Relaxed structures: Pnma TiSi(110) on Im-3m Ir3Ge7(110)

3 cells of TiSi(110) on 2 of Ir3Ge7(110), with [1-11] along [001]; the film is strained by +0.4% and −4.9% in the plane and +1.1% along its normal. The learned potential PET-MAD placed the film on the substrate, for up to three pairs of terminations. DFT then relaxed up to 6 Å on each side of the interface, with the rest of the substrate held and the rest of the film rigid, and the same atoms of each slab alone.

The interface (56 Ge, 24 Ir, 48 Si and 48 Ti atoms), relaxed in r2SCAN+rVV10:
176
Lattice="5.008 7.0824 0 -10.0161 7.0824 0 0 0 38.4" pbc="T T F"
Ge -1.252 3.545 6.943
Ge -3.756 10.628 6.943
Ge -4.311 4.76 7.738
Ge 3.201 4.76 7.738
Ge -8.221 9.366 7.705
Ge -0.709 9.366 7.705
Ir -3.167 2.456 7.865
Ir 0.668 4.623 7.864
Ir -5.671 9.538 7.865
Ir -1.836 11.705 7.864
Ge -8.867 6.427 8.061
Ge -1.355 6.427 8.061
Ge -3.676 7.758 8.095
Ge 3.837 7.758 8.095
Ge -5.862 5.899 9.764
Ge 1.65 5.899 9.764
Ge -6.672 8.267 9.764
Ge 0.84 8.267 9.764
Ir 0.805 1.139 9.947
Ge -0.013 3.482 9.862
Ge -2.49 3.593 9.868
Ir -3.318 5.937 9.939
Ir 4.194 5.937 9.939
Ir -1.699 8.221 9.947
Ge -2.517 10.565 9.862
Ge -4.994 10.676 9.868
Ge -1.224 6.173 11.322
Ge -3.79 7.982 11.325
Ge 3.722 7.982 11.325
Ge -3.728 13.255 11.322
Ir -6.713 4.748 11.929
Ge -4.196 4.721 11.897
Ir 0.8 4.748 11.929
Ge 3.317 4.721 11.897
Ge -8.328 9.442 11.898
Ir -5.809 9.416 11.932
Ge -0.816 9.442 11.898
Ir 1.703 9.416 11.932
Ge -1.252 3.541 12.906
Ge -6.26 7.082 12.906
Ge 1.252 7.082 12.906
Ge -3.756 10.624 12.906
Ge 0.802 1.18 13.908
Ir -8.319 5.89 13.907
Ge -3.348 5.92 13.919
Ir -0.816 5.865 13.905
Ir -4.201 8.309 13.893
Ge -1.673 8.257 13.911
Ir 3.291 8.273 13.913
Ge -5.851 12.96 13.968
Ge -3.716 2.685 14.437
Ge -1.276 11.514 14.417
Ge 1.245 4.437 14.475
Ge -6.274 9.728 14.517
Ir 1.6 2.417 15.925
Ir -4.261 4.713 15.936
Ir -0.748 9.504 15.888
Ge -0.942 2.346 16.031
Ge -1.735 4.742 16.012
Ge -4.97 7.136 15.975
Ge -0.034 7.077 15.957
Ge 2.467 7.07 15.986
Ge -7.488 7.182 15.959
Ge -3.283 9.449 15.989
Ge -4.092 11.835 16.013
Ir -6.652 11.737 16.08
Ge 1.053 4.346 17.401
Ge -6.252 4.476 17.497
Ge 1.092 9.637 17.666
Ge -5.835 10.016 17.904
Ir -8.208 5.979 18.014
Ge -3.307 5.952 18.042
Ge -5.731 13.137 17.961
Ge 0.763 1.307 18.076
Ir -0.783 5.908 18.063
Ir -4.115 8.31 18.066
Ir 3.2 8.262 18.107
Ge -1.465 8.36 18.064
Ge -6.025 6.981 18.886
Ge 1.471 6.48 19.073
Ti -2.737 10.66 19.434
Ti 2.377 3.795 19.489
Ti -2.707 3.856 19.47
Si -5.162 4.608 19.834
Si -0.226 4.417 19.855
Si -4.952 11.83 19.859
Si -7.837 8.396 20.149
Si -2.868 8.285 20.157
Si 2.209 8.588 20.256
Ti -0.347 9.113 20.497
Ti -0.311 2.007 20.613
Ti -5.371 9.132 20.555
Ti 3.356 6.4 21.021
Ti -1.584 6.358 21.139
Ti -6.672 6.358 21.206
Si -9.238 6.981 21.433
Si -4.229 6.995 21.5
Si 0.8 7.085 21.501
Si -1.651 11.05 21.711
Si -1.645 3.98 21.774
Si -6.63 11.1 21.779
Ti -4.092 4.631 22.223
Ti 0.908 4.656 22.191
Ti -4.084 11.705 22.248
Ti 2.175 9.046 22.736
Ti -7.851 9.055 22.678
Ti -2.846 9.052 22.677
Si -0.257 2.627 23.106
Si -5.279 9.693 23.1
Si -0.28 9.694 23.071
Si 2.24 6.641 23.365
Si -7.825 6.67 23.402
Si -2.792 6.661 23.381
Ti -5.372 7.314 23.812
Ti -0.352 7.316 23.806
Ti 4.658 7.323 23.791
Ti -1.621 4.625 24.269
Ti -6.62 11.701 24.286
Ti -1.628 11.705 24.25
Si -4.198 5.286 24.698
Si 0.822 5.287 24.692
Si -4.202 12.372 24.707
Si -1.68 2.24 24.999
Si -6.702 9.316 24.987
Si -1.69 9.319 24.981
Ti 0.878 2.893 25.401
Ti -4.13 9.976 25.401
Ti 0.878 9.976 25.401
Ti -7.852 7.274 25.884
Ti -2.844 7.274 25.884
Ti 2.164 7.274 25.884
Si -0.269 0.878 26.305
Si -5.277 7.961 26.305
Si -0.269 7.961 26.305
Si -2.771 4.892 26.564
Si 2.238 4.892 26.564
Si -2.771 11.974 26.564
Ti -5.351 5.564 26.959
Ti -0.343 5.564 26.959
Ti -5.351 12.646 26.959
Ti -1.621 2.88 27.498
Ti -6.629 9.962 27.498
Ti -1.621 9.962 27.498
Si -4.159 3.539 27.889
Si 0.849 3.539 27.889
Si -4.159 10.622 27.889
Si -6.72 7.595 28.137
Si -1.712 7.595 28.137
Si 3.296 7.595 28.137
Ti -9.134 8.266 28.604
Ti -4.126 8.266 28.604
Ti 0.882 8.266 28.604
Ti -2.866 5.566 29.027
Ti 2.142 5.566 29.027
Ti -2.866 12.649 29.027
Si -5.326 6.217 29.417
Si -0.318 6.217 29.417
Si -5.326 13.299 29.417
Si -2.811 3.267 29.99
Si 2.197 3.267 29.99
Si -2.811 10.349 29.99
Ti -5.358 3.84 30.082
Ti -0.35 3.84 30.082
Ti -5.358 10.922 30.082
Ti -6.621 8.211 30.573
Ti -1.613 8.211 30.573
Ti 3.395 8.211 30.573
Si 0.816 1.839 31.232
Si -4.192 8.922 31.232
Si 0.816 8.922 31.232
Si -6.554 5.761 31.418
Si -1.546 5.761 31.418
Si 3.462 5.761 31.418
Ti -9.051 6.46 31.494
Ti -4.043 6.46 31.494
Ti 0.965 6.46 31.494

The strained slab of Pnma TiSi(110) alone (48 Si and 48 Ti atoms), relaxed in r2SCAN+rVV10:
96
Lattice="5.008 7.0824 0 -10.0161 7.0824 0 0 0 25.6" pbc="T T F"
Ti -2.948 3.822 6.917
Ti 2.06 3.822 6.917
Ti -2.948 10.904 6.917
Si -5.45 4.55 7.004
Si -0.442 4.55 7.004
Si -5.45 11.632 7.004
Si -7.779 8.45 7.196
Si -2.771 8.45 7.196
Si 2.237 8.45 7.196
Ti -0.366 2.09 7.831
Ti -5.374 9.172 7.831
Ti -0.366 9.172 7.831
Ti -6.629 6.451 8.342
Ti -1.621 6.451 8.342
Ti 3.387 6.451 8.342
Si -9.183 7.036 8.437
Si -4.175 7.036 8.437
Si 0.833 7.036 8.437
Si -1.655 4.064 9.003
Si -6.663 11.146 9.003
Si -1.655 11.146 9.003
Ti -4.114 4.707 9.366
Ti 0.894 4.707 9.366
Ti -4.114 11.789 9.366
Ti -2.865 2.032 9.832
Ti -7.873 9.115 9.832
Ti -2.865 9.115 9.832
Si -0.281 2.684 10.295
Si -5.289 9.767 10.295
Si -0.281 9.767 10.295
Si -7.845 6.74 10.537
Si -2.837 6.739 10.537
Si 2.171 6.739 10.537
Ti -0.372 0.301 10.932
Ti -5.38 7.383 10.932
Ti -0.372 7.383 10.932
Ti -6.647 4.711 11.456
Ti -1.639 4.711 11.456
Ti -6.647 11.793 11.456
Si -4.214 5.367 11.854
Si 0.794 5.367 11.854
Si -4.214 12.45 11.854
Si -1.716 2.307 12.147
Si -6.724 9.389 12.147
Si -1.716 9.389 12.147
Ti -4.151 2.975 12.565
Ti 0.857 2.975 12.565
Ti -4.151 10.058 12.565
Ti -7.873 7.356 13.048
Ti -2.865 7.356 13.048
Ti 2.143 7.356 13.048
Si -0.29 0.96 13.469
Si -5.298 8.043 13.469
Si -0.29 8.043 13.469
Si -2.791 4.974 13.728
Si 2.217 4.974 13.728
Si -2.791 12.056 13.728
Ti -5.372 5.646 14.123
Ti -0.363 5.646 14.123
Ti -5.372 12.728 14.123
Ti -1.641 2.962 14.662
Ti -6.649 10.044 14.662
Ti -1.641 10.044 14.662
Si -4.18 3.621 15.053
Si 0.828 3.621 15.053
Si -4.18 10.704 15.053
Si -6.741 7.677 15.301
Si -1.733 7.677 15.301
Si 3.275 7.677 15.301
Ti 0.861 1.265 15.768
Ti -4.147 8.348 15.768
Ti 0.861 8.348 15.768
Ti -7.894 5.649 16.191
Ti -2.887 5.649 16.191
Ti 2.122 5.649 16.191
Si -5.347 6.299 16.581
Si -0.339 6.299 16.581
Si -5.347 13.381 16.581
Si -2.831 3.349 17.154
Si 2.177 3.349 17.154
Ti -5.379 3.922 17.246
Ti -0.371 3.922 17.246
Si -2.831 10.431 17.154
Ti -5.379 11.004 17.246
Ti -1.633 1.21 17.737
Ti -6.641 8.293 17.737
Ti -1.633 8.293 17.737
Si 0.795 1.921 18.396
Si -4.213 9.004 18.396
Si 0.795 9.004 18.396
Si -6.574 5.843 18.582
Si -1.566 5.843 18.582
Si 3.442 5.843 18.582
Ti -9.072 6.543 18.658
Ti -4.063 6.543 18.658
Ti 0.945 6.543 18.658

The interface (56 Ge, 24 Ir, 48 Si and 48 Ti atoms), relaxed in r2SCAN+rVV10:
176
Lattice="5.008 7.0824 0 -10.0161 7.0824 0 0 0 38.4" pbc="T T F"
Ge -1.252 3.545 6.714
Ge -3.756 10.628 6.714
Ge -4.311 4.76 7.509
Ge 3.201 4.76 7.509
Ge -8.221 9.366 7.476
Ge -0.709 9.366 7.476
Ir -3.167 2.456 7.636
Ir 0.668 4.623 7.635
Ir -5.671 9.538 7.636
Ir -1.836 11.705 7.635
Ge -8.867 6.427 7.832
Ge -1.355 6.427 7.832
Ge -3.676 7.758 7.866
Ge 3.837 7.758 7.866
Ge -5.862 5.899 9.535
Ge 1.65 5.899 9.535
Ge -6.672 8.267 9.535
Ge 0.84 8.267 9.535
Ge -0.013 3.482 9.633
Ge -2.49 3.593 9.639
Ge -2.517 10.565 9.633
Ge -4.994 10.676 9.639
Ir 0.805 1.139 9.718
Ir -3.318 5.937 9.71
Ir 4.194 5.937 9.71
Ir -1.699 8.221 9.718
Ge -1.224 6.173 11.094
Ge -3.79 7.982 11.096
Ge 3.722 7.982 11.096
Ge -3.728 13.255 11.094
Ir -6.713 4.748 11.7
Ge -4.196 4.721 11.668
Ir 0.8 4.748 11.7
Ge 3.317 4.721 11.668
Ge -8.328 9.442 11.669
Ir -5.809 9.416 11.703
Ge -0.816 9.442 11.669
Ir 1.703 9.416 11.703
Ge -1.252 3.541 12.677
Ge -6.26 7.082 12.677
Ge 1.252 7.082 12.677
Ge -3.756 10.624 12.677
Ir -1.704 1.216 13.696
Ge 0.824 1.176 13.693
Ir -8.308 5.874 13.675
Ge -3.333 5.918 13.678
Ir -0.81 5.869 13.674
Ge 4.185 5.918 13.684
Ir -4.195 8.304 13.669
Ge -1.665 8.264 13.714
Ge 1.226 4.425 14.208
Ge 1.267 9.721 14.249
Ge -6.24 9.771 14.21
Ge -1.263 11.496 14.222
Ir 1.704 2.412 15.688
Ir -4.178 4.672 15.709
Ir 3.297 4.707 15.687
Ge -7.531 7.099 15.746
Ge -5.013 7.083 15.698
Ge -0.006 7.092 15.732
Ge -1.669 4.686 15.763
Ge 2.504 7.076 15.764
Ge -3.33 9.492 15.761
Ir -0.796 9.49 15.775
Ge -4.17 11.86 15.822
Ge -0.863 2.31 15.859
Ge 1.328 4.377 17.285
Ge -6.145 4.459 17.272
Ge -6.249 9.746 17.255
Ge -3.761 2.755 17.526
Ge -3.335 6.037 17.727
Ge 0.771 1.194 17.752
Ir -0.749 5.806 17.786
Ge -1.696 8.256 17.821
Ir -4.307 8.373 17.759
Ir -8.159 5.894 17.864
Ir 3.204 8.153 17.912
Ge -5.777 12.932 17.87
Ge 1.091 6.977 18.782
Ge -6.018 6.855 18.853
Si -2.021 4.5 19.336
Si -7.13 10.714 19.265
Si -2.181 10.994 19.319
Ti -4.602 4.444 19.587
Ti -4.626 11.186 19.582
Ti 0.568 4.31 19.777
Ti -8.178 8.435 20.123
Ti -3.145 8.652 20.108
Ti 1.829 8.99 20.091
Si -0.619 2.124 20.178
Si -5.669 9.085 20.402
Si -0.638 9.296 20.381
Si -8.101 5.993 20.541
Si -3.142 6.229 20.809
Si 1.97 6.237 20.861
Ti -0.656 6.853 21.025
Ti 4.42 6.869 21.184
Ti -5.679 6.762 21.374
Ti -6.957 11.203 21.714
Ti -1.899 4.156 21.814
Ti -1.922 11.188 21.813
Si -4.512 11.882 22.074
Si -4.47 4.778 22.154
Si 0.511 4.899 22.178
Si -1.956 1.749 22.339
Si -7.014 8.811 22.4
Si -1.975 8.79 22.374
Ti 0.553 2.443 22.76
Ti -4.453 9.48 22.779
Ti 0.583 9.476 22.804
Ti -8.176 6.766 23.234
Ti -3.17 6.785 23.348
Ti 1.863 6.826 23.352
Si -0.59 7.435 23.686
Si 4.427 7.474 23.704
Si -5.599 7.471 23.761
Si -3.094 4.388 24.033
Si 1.918 4.398 24.006
Si -3.124 11.47 24.002
Ti -5.678 5.062 24.412
Ti -0.667 5.062 24.434
Ti -5.669 12.159 24.402
Ti -1.941 2.351 24.907
Ti -6.949 9.434 24.907
Ti -1.941 9.434 24.907
Si 0.491 3.03 25.326
Si -4.517 10.112 25.326
Si 0.491 10.112 25.326
Si -7.03 7.063 25.604
Si -2.022 7.063 25.604
Si 2.986 7.063 25.604
Ti -9.463 7.75 26.023
Ti -4.455 7.75 26.023
Ti 0.553 7.75 26.023
Ti -3.169 5.031 26.486
Ti 1.839 5.031 26.486
Ti -3.169 12.114 26.486
Si -5.597 5.71 26.898
Si -0.589 5.71 26.898
Si -5.597 12.792 26.898
Si -3.08 2.657 27.18
Si -8.088 9.739 27.18
Si -3.08 9.739 27.18
Ti -0.656 3.337 27.63
Ti -5.664 10.419 27.63
Ti -0.656 10.419 27.63
Ti -6.942 7.715 28.112
Ti -1.934 7.715 28.112
Ti 3.074 7.715 28.112
Si 0.532 1.308 28.488
Si -4.476 8.391 28.488
Si 0.532 8.391 28.488
Si -7.004 5.324 28.766
Si -1.996 5.324 28.766
Si 3.012 5.324 28.766
Ti -4.436 6.013 29.158
Ti 0.572 6.013 29.158
Ti -4.436 13.095 29.158
Ti -3.189 3.335 29.626
Ti 1.819 3.335 29.626
Ti -3.189 10.418 29.626
Si -5.649 4.014 30.245
Si -0.641 4.014 30.245
Si -5.649 11.097 30.245
Ti -0.711 1.564 30.64
Si -8.198 8.12 30.587
Si -3.191 8.12 30.587
Si 1.818 8.12 30.587
Ti -5.719 8.646 30.64
Ti -0.711 8.646 30.64
Ti -6.977 6.045 31.149
Ti -1.969 6.045 31.149
Ti 3.039 6.045 31.149
Si -4.476 6.511 31.735
Si 0.532 6.511 31.735
Si -4.476 13.594 31.735

The strained slab of Pnma TiSi(110) alone (48 Si and 48 Ti atoms), relaxed in r2SCAN+rVV10:
96
Lattice="5.008 7.0824 0 -10.0161 7.0824 0 0 0 25.6" pbc="T T F"
Si -1.956 3.675 6.506
Si -6.965 10.753 6.505
Si -1.957 10.757 6.506
Ti -4.454 4.176 7.096
Ti 0.555 4.176 7.096
Ti -4.454 11.258 7.096
Ti -8.217 8.641 7.588
Ti -3.208 8.642 7.588
Ti 1.8 8.642 7.588
Si -0.668 2.09 7.665
Si -5.676 9.171 7.664
Si -0.669 9.172 7.664
Si -8.123 6.205 8.021
Si -3.115 6.205 8.022
Si 1.893 6.206 8.022
Ti -5.665 6.872 8.621
Ti -0.656 6.872 8.621
Ti 4.352 6.873 8.622
Ti -1.897 4.198 9.072
Ti -6.905 11.28 9.071
Ti -1.897 11.28 9.072
Si -4.474 4.885 9.483
Si 0.533 4.885 9.482
Si -4.475 11.967 9.482
Si -1.959 1.808 9.756
Si -6.967 8.891 9.756
Si -1.959 8.891 9.756
Ti 0.581 2.483 10.126
Ti -4.427 9.565 10.126
Ti 0.581 9.565 10.126
Ti -8.16 6.87 10.632
Ti -3.151 6.87 10.632
Ti 1.857 6.87 10.633
Si -0.574 0.457 11.084
Si -5.582 7.54 11.084
Si -0.574 7.54 11.084
Si -3.08 4.466 11.342
Si 1.928 4.466 11.342
Si -3.08 11.548 11.342
Ti -5.663 5.143 11.751
Ti -0.655 5.143 11.75
Ti -5.663 12.225 11.751
Ti -1.929 2.436 12.25
Ti -6.937 9.518 12.25
Ti -1.929 9.518 12.25
Si 0.503 3.114 12.669
Si -4.505 10.197 12.669
Si 0.503 10.197 12.669
Si -7.018 7.148 12.947
Si -2.01 7.148 12.947
Si 2.998 7.148 12.947
Ti -9.451 7.834 13.367
Ti -4.443 7.834 13.367
Ti 0.565 7.834 13.367
Ti -3.157 5.115 13.829
Ti 1.851 5.115 13.829
Ti -3.157 12.198 13.829
Si -5.585 5.794 14.242
Si -0.577 5.794 14.242
Si -5.585 12.876 14.242
Si -3.068 2.741 14.524
Si 1.94 2.741 14.524
Si -3.068 9.824 14.524
Ti -0.644 3.421 14.974
Ti -5.652 10.503 14.974
Ti -0.644 10.503 14.974
Ti -6.93 7.799 15.455
Ti -1.922 7.799 15.455
Ti 3.086 7.799 15.455
Si 0.544 1.393 15.832
Si -4.464 8.475 15.832
Si 0.544 8.475 15.832
Si -6.992 5.409 16.109
Si -1.984 5.409 16.109
Si 3.024 5.409 16.109
Ti -4.425 6.097 16.502
Ti 0.584 6.097 16.502
Ti -4.425 13.18 16.502
Ti -3.177 3.42 16.97
Ti 1.831 3.42 16.97
Ti -3.177 10.502 16.97
Si -5.637 4.098 17.589
Si -0.629 4.098 17.589
Si -5.637 11.181 17.589
Si -8.187 8.204 17.931
Si -3.179 8.204 17.931
Si 1.83 8.204 17.931
Ti -0.699 1.648 17.983
Ti -5.707 8.731 17.983
Ti -0.699 8.731 17.983
Ti -6.965 6.129 18.493
Ti -1.957 6.129 18.493
Ti 3.051 6.129 18.493
Si -4.464 6.596 19.078
Si 0.544 6.596 19.078
Si -4.464 13.678 19.078

The interface (56 Ge, 24 Ir, 48 Si and 48 Ti atoms), relaxed in r2SCAN+rVV10:
176
Lattice="5.008 7.0824 0 -10.0161 7.0824 0 0 0 38.4" pbc="T T F"
Ge -6.131 4.335 6.565
Ge 1.381 4.335 6.565
Ge -6.377 9.805 6.573
Ge 1.135 9.805 6.573
Ge -0.813 2.28 8.033
Ge -1.696 4.811 8.038
Ge -7.606 7.074 8.038
Ge -4.926 7.09 8.033
Ge -0.094 7.074 8.038
Ge 2.586 7.09 8.033
Ge -3.317 9.362 8.033
Ge -4.2 11.893 8.038
Ir 1.677 2.371 8.292
Ir -4.181 4.712 8.292
Ir 3.331 4.712 8.292
Ir -0.827 9.453 8.292
Ge 1.211 4.452 9.611
Ge -6.224 9.709 9.613
Ge 1.288 9.709 9.613
Ge -1.293 11.535 9.611
Ge 0.82 1.162 10.225
Ge -3.327 5.92 10.226
Ge 4.185 5.92 10.226
Ge -1.684 8.244 10.225
Ir -1.69 1.194 10.287
Ir -8.328 5.891 10.294
Ir -0.816 5.891 10.294
Ir -4.194 8.277 10.287
Ge -1.253 3.543 11.121
Ge -6.26 7.085 11.122
Ge 1.252 7.085 11.122
Ge -3.757 10.626 11.121
Ir -3.306 2.338 12.213
Ge 1.666 2.356 12.245
Ir -6.71 4.745 12.213
Ge -4.17 4.727 12.245
Ir 0.802 4.745 12.213
Ge 3.342 4.727 12.245
Ir -5.81 9.42 12.213
Ge -0.838 9.438 12.245
Ge -1.252 0.885 12.765
Ge -8.764 6.197 12.765
Ge -1.252 6.197 12.765
Ge -3.756 7.968 12.765
Ge 1.716 5.925 14.203
Ir -9.186 8.2 14.216
Ge -0.009 3.511 14.273
Ge -5.853 5.862 14.323
Ir -3.351 5.933 14.304
Ge -6.672 8.23 14.266
Ir -1.714 8.23 14.298
Ge 0.822 8.259 14.294
Ge -5.02 10.618 14.288
Ge -2.523 10.632 14.309
Ir -5.803 13.024 14.318
Ge -2.547 3.518 14.369
Ge -1.308 6.115 15.696
Ge -1.154 1.009 15.815
Ge -3.795 13.305 15.821
Ge -3.727 7.94 15.899
Ir 0.859 4.79 16.196
Ge 1.708 2.451 16.27
Ir -5.741 9.341 16.32
Ge -0.778 9.529 16.316
Ir 1.736 9.349 16.448
Ge -6.669 11.726 16.358
Ge -4.157 4.714 16.504
Ir -1.769 11.866 16.457
Ge 1.375 6.979 17.143
Ge -6.328 7.117 17.384
Ge -3.861 10.591 17.48
Ge 0.113 0.986 17.938
Ir -0.82 5.848 18.03
Ge -1.693 8.277 18.231
Ir -3.603 12.951 18.297
Ge -2.018 3.354 18.477
Ir -4.178 8.294 18.51
Ge -3.289 5.991 18.627
Ge -5.987 12.632 18.727
Ir 2.658 7.968 19.042
Si -6.373 4.835 19.081
Si -7.981 9.587 19.255
Si 0.417 7.216 19.463
Ti 0.224 9.781 19.585
Ti 1.757 5.037 19.73
Ti -6.562 7.426 19.892
Ti -2.814 10.041 20.264
Ti -9.487 7.723 20.382
Ti -1.164 5.34 20.474
Si 0.271 3.239 20.624
Si -5.166 9.363 20.67
Si -3.069 12.682 20.654
Si -3.523 4.613 20.804
Si -1.322 8.064 20.807
Si 3.289 6.917 21.007
Ti -2.003 2.479 21.349
Ti -3.599 7.185 21.289
Ti -5.318 11.841 21.364
Ti -5.779 5.059 21.778
Ti 0.946 7.414 21.916
Ti -7.396 9.751 21.893
Si 2.393 5.169 22.248
Si 0.701 9.941 22.213
Si -5.864 7.598 22.265
Si -2.979 11.268 22.539
Si 0.355 1.865 22.579
Si -1.31 6.583 22.633
Ti -8.187 6.849 22.924
Ti 0.128 4.483 22.983
Ti -1.561 9.218 23.017
Ti -2.861 4.782 23.389
Ti -4.506 9.52 23.417
Ti 3.842 7.147 23.461
Si -1.413 2.717 23.873
Si -3.097 7.432 23.866
Si -4.727 12.159 23.861
Si -5.132 4.055 24.118
Si -6.777 8.766 24.145
Si 1.567 6.402 24.157
Ti 1.371 8.928 24.543
Ti -5.308 6.555 24.564
Ti -6.96 11.283 24.554
Ti 0.92 2.099 25.056
Ti -0.75 6.82 25.056
Ti -2.419 11.542 25.056
Si 0.749 4.618 25.475
Si -7.598 6.979 25.475
Si -0.92 9.339 25.475
Si -1.288 1.232 25.753
Si -2.957 5.954 25.753
Si -4.627 10.675 25.753
Ti -1.499 3.889 26.173
Ti -3.168 8.61 26.173
Ti -4.838 13.332 26.173
Ti -4.491 4.196 26.635
Ti 2.186 6.556 26.635
Ti -6.161 8.917 26.635
Si -4.711 6.854 27.048
Si 1.966 9.215 27.048
Si -6.381 11.575 27.048
Si -0.082 5.848 27.329
Si -8.428 8.209 27.329
Si -1.751 10.57 27.329
Ti 1.421 3.639 27.78
Ti -6.926 6 27.78
Ti -0.249 8.36 27.78
Ti -0.703 1.532 28.261
Ti -2.373 6.254 28.261
Ti -4.042 10.976 28.261
Si -0.888 4.083 28.638
Si -2.557 8.804 28.638
Si -4.227 13.526 28.638
Si -4.606 5.399 28.915
Si 2.072 7.76 28.915
Si -6.275 10.12 28.915
Ti -3.143 3.328 29.308
Ti 3.534 5.688 29.308
Ti -4.812 8.049 29.308
Ti 0.594 5.972 29.775
Ti -7.753 8.333 29.775
Ti -1.075 10.694 29.775
Si 2.054 3.879 30.395
Si -6.293 6.24 30.395
Si 0.385 8.601 30.395
Si 0.097 0.483 30.737
Si -1.572 5.204 30.737
Si -3.241 9.926 30.737
Ti -0.232 2.996 30.789
Ti -1.902 7.717 30.789
Ti -3.571 12.439 30.789
Ti -3.936 5.665 31.298
Ti 2.742 8.025 31.298
Ti -5.605 10.386 31.298
Si -2.66 3.456 31.884
Si 4.018 5.817 31.884
Si -4.329 8.178 31.884
